Relaxed crystal structures

Li5ReO6 (C2/m), relaxed in PBE:
{"group": "C2/m", "cell": {"a": 5.1, "b": 8.778, "c": 5.065, "beta": 110.28}, "sites": [["Li", "2a", 0, 0, 0], ["Li", "4g", 0, 0.3248, 0], ["Li", "4h", 0, 0.1663, 0.5], ["Re", "2d", 0, 0.5, 0.5], ["O", "4i", 0.2728, 0, 0.7246], ["O", "8j", 0.2295, 0.3474, 0.734]]}

Li2PdO3 (C2/m), relaxed in PBE:
{"group": "C2/m", "cell": {"a": 5.174, "b": 8.952, "c": 5.133, "beta": 109.63}, "sites": [["Pd", "4g", 0, 0.1667, 0], ["Li", "2b", 0, 0.5, 0], ["Li", "2c", 0, 0, 0.5], ["Li", "4h", 0, 0.6655, 0.5], ["O", "4i", 0.2297, 0, 0.236], ["O", "8j", 0.2514, 0.3257, 0.2328]]}

Li2NiO3 (C2/m), relaxed in PBE:
{"group": "C2/m", "cell": {"a": 4.912, "b": 8.495, "c": 5.002, "beta": 109.35}, "sites": [["Ni", "4g", 0, 0.1669, 0], ["Li", "2b", 0, 0.5, 0], ["Li", "2c", 0, 0, 0.5], ["Li", "4h", 0, 0.664, 0.5], ["O", "4i", 0.2179, 0, 0.2252], ["O", "8j", 0.2531, 0.321, 0.2214]]}

LiRhO2 (Fd-3m), relaxed in PBE:
{"group": "Fd-3m", "origin": 2, "cell": {"a": 8.569}, "sites": [["Li", "16c", 0, 0, 0], ["Rh", "16d", 0.5, 0.5, 0.5], ["O", "32e", 0.258, 0.258, 0.258]]}

LiCoO2 (Fd-3m), relaxed in PBE:
{"group": "Fd-3m", "origin": 2, "cell": {"a": 8.065}, "sites": [["Li", "16c", 0, 0, 0], ["Co", "16d", 0.5, 0.5, 0.5], ["O", "32e", 0.2607, 0.2607, 0.2607]]}

LiNbO2 (P63/mmc), relaxed in PBE:
{"group": "P6_3/mmc", "cell": {"a": 2.92, "c": 10.532}, "sites": [["Li", "2a", 0, 0, 0], ["Nb", "2d", "1/3", "2/3", 0.75], ["O", "4f", "1/3", "2/3", 0.1238]]}

Li2PdO2 (Immm), relaxed in PBE:
{"group": "Immm", "cell": {"a": 3.791, "b": 3.026, "c": 9.265}, "sites": [["Pd", "2a", 0, 0, 0], ["Li", "4i", 0, 0, 0.3015], ["O", "4j", 0.5, 0, 0.3497]]}

Li4Mo3O8 (R3m), relaxed in PBE:
{"group": "R3m", "cell": {"a": 5.751, "c": 15.324}, "sites": [["Mo", "9b", 0.4822, 0.5178, 0], ["Li", "3a", 0, 0, 0.0029], ["Li", "9b", 0.4968, 0.5032, 0.4978], ["O", "3a", 0, 0, 0.2373], ["O", "3a", 0, 0, 0.7428], ["O", "9b", 0.169, 0.831, 0.0805], ["O", "9b", 0.831, 0.169, 0.9326]]}

LiTaO2 (P63/mmc), relaxed in PBE:
{"group": "P6_3/mmc", "cell": {"a": 2.912, "c": 10.589}, "sites": [["Li", "2a", 0, 0, 0], ["Ta", "2d", "1/3", "2/3", 0.75], ["O", "4f", "1/3", "2/3", 0.1232]]}

LiAuO2 (I4122), relaxed in PBE:
{"group": "I4_122", "cell": {"a": 4.283, "c": 10.657}, "sites": [["Au", "4a", 0, 0, 0], ["Li", "4b", 0, 0, 0.5], ["O", "8f", 0.2525, 0.25, 0.125]]}

LiAuO2 (Pmna), relaxed in PBE:
{"group": "Pmna", "cell": {"a": 5.363, "b": 4.431, "c": 4.154}, "sites": [["Au", "2a", 0, 0, 0], ["Li", "2c", 0.5, 0.5, 0], ["O", "4g", 0.25, 0.2462, 0.25]]}
